Relaxed structures: Pm-3m RbGeI3(110) on Pm-3m BaSnO3(110)

1 cell of RbGeI3(110) on 2 of BaSnO3(110), with [001] along [1-10]; the film is strained by +0.1% and +0.1% in the plane and +0.1% along its normal. The learned potential PET-MAD placed the film on the substrate, for up to three pairs of terminations. DFT then relaxed up to 6 Å on each side of the interface, with the rest of the substrate held and the rest of the film rigid, and the same atoms of each slab alone.

The interface (14 Ba, 6 Ge, 18 I, 42 O, 6 Rb and 14 Sn atoms), relaxed in r2SCAN+rVV10:
100
Lattice="0 5.8312 0 -8.2465 0 0 0 0 60.48" pbc="T T F"
O -6.184 4.471 7.712
O -2.061 4.471 7.712
Ba -8.245 5.684 8.721
Ba -4.122 5.684 8.721
O -8.245 2.621 8.864
O -4.122 2.621 8.864
Sn -6.183 2.974 8.962
Sn -2.06 2.974 8.962
O -6.185 1.304 10.16
O -2.061 1.304 10.16
O -6.188 4.23 10.533
O -2.065 4.23 10.533
O -4.124 0.017 11.792
O -0.001 0.017 11.792
Ba -4.126 2.889 11.842
Ba -0.003 2.889 11.842
Sn -6.185 5.826 11.796
Sn -2.062 5.826 11.796
O -6.185 1.458 13.265
O -2.062 1.458 13.265
O -6.185 4.373 13.265
O -2.062 4.373 13.265
Ba -4.123 0 14.722
Ba 0 0 14.722
Sn -6.185 2.916 14.722
O -4.123 2.916 14.722
Sn -2.062 2.916 14.722
O 0 2.916 14.722
O -6.185 1.458 16.18
O -2.062 1.458 16.18
O -6.185 4.373 16.18
O -2.062 4.373 16.18
Sn -6.185 0 17.638
O -4.123 0 17.638
Sn -2.062 0 17.638
O 0 0 17.638
Ba -4.123 2.916 17.638
Ba 0 2.916 17.638
O -6.185 1.458 19.096
O -2.062 1.458 19.096
O -6.185 4.373 19.096
O -2.062 4.373 19.096
Ba -4.123 0 20.554
Ba 0 0 20.554
Sn -6.185 2.916 20.554
O -4.123 2.916 20.554
Sn -2.062 2.916 20.554
O 0 2.916 20.554
O -6.185 1.458 22.011
O -2.062 1.458 22.011
O -6.185 4.373 22.011
O -2.062 4.373 22.011
Ba -4.133 2.9 23.425
O 0 5.825 23.429
O -4.127 0.04 23.498
Sn -2.045 0.005 23.473
Ba -8.241 2.89 23.463
Sn -6.205 5.823 23.482
O -6.186 4.243 24.771
O -2.068 4.275 24.76
O -6.271 1.325 25.101
O -1.98 1.328 25.085
O -4.107 2.623 26.285
Sn -2.074 2.991 26.303
Ba -4.142 5.728 26.338
Sn -6.181 2.948 26.36
O -0.028 2.76 26.457
Ba -8.225 5.682 26.684
O -2.201 4.426 27.631
O -6.073 4.469 27.566
I -5.99 1.436 29.144
Rb -4.011 4.265 29.878
Ge -0.219 1.703 30.588
I -0.296 4.393 30.595
I -2.908 1.442 32.197
I -7.165 1.486 32.942
Ge -4.575 1.481 34.6
I -4.575 4.397 34.6
Rb -0.452 4.397 34.6
I -6.637 1.481 36.662
I -2.514 1.481 36.662
Ge -0.452 1.481 38.724
Rb -4.575 4.397 38.724
I -0.452 4.397 38.724
I -6.637 1.481 40.787
I -2.514 1.481 40.787
Ge -4.575 1.481 42.849
I -4.575 4.397 42.849
Rb -0.452 4.397 42.849
I -6.637 1.481 44.911
I -2.514 1.481 44.911
Ge -0.452 1.481 46.974
Rb -4.575 4.397 46.974
I -0.452 4.397 46.974
I -2.875 1.483 48.815
I -6.878 1.479 49.215
Rb -0.543 4.411 50.694
Ge -4.033 1.584 51.332
I -4.524 4.352 51.28
I -1.727 1.519 52.767

The strained slab of Pm-3m RbGeI3(110) alone (6 Ge, 18 I and 6 Rb atoms), relaxed in r2SCAN+rVV10:
30
Lattice="0 5.8312 0 -8.2465 0 0 0 0 38.4" pbc="T T F"
I -5.945 1.521 7.228
Ge -8.235 1.542 8.657
I -0.456 4.325 8.684
Rb -4.744 4.402 9.288
I -2.853 1.455 10.778
I -7.081 1.453 11.161
Ge -4.661 1.457 13.011
I -4.661 4.372 13.011
Rb -0.537 4.372 13.011
I -6.722 1.457 15.073
I -2.599 1.457 15.073
Ge -0.537 1.457 17.136
Rb -4.661 4.372 17.136
I -0.537 4.372 17.136
I -6.722 1.457 19.198
I -2.599 1.457 19.198
Ge -4.661 1.457 21.26
I -4.661 4.372 21.26
Rb -0.537 4.372 21.26
I -6.722 1.457 23.323
I -2.599 1.457 23.323
Ge -0.537 1.457 25.385
Rb -4.661 4.372 25.385
I -0.537 4.372 25.385
I -2.96 1.458 27.226
I -6.964 1.455 27.626
Rb -0.628 4.387 29.105
Ge -4.119 1.559 29.744
I -4.609 4.328 29.691
I -1.812 1.495 31.179
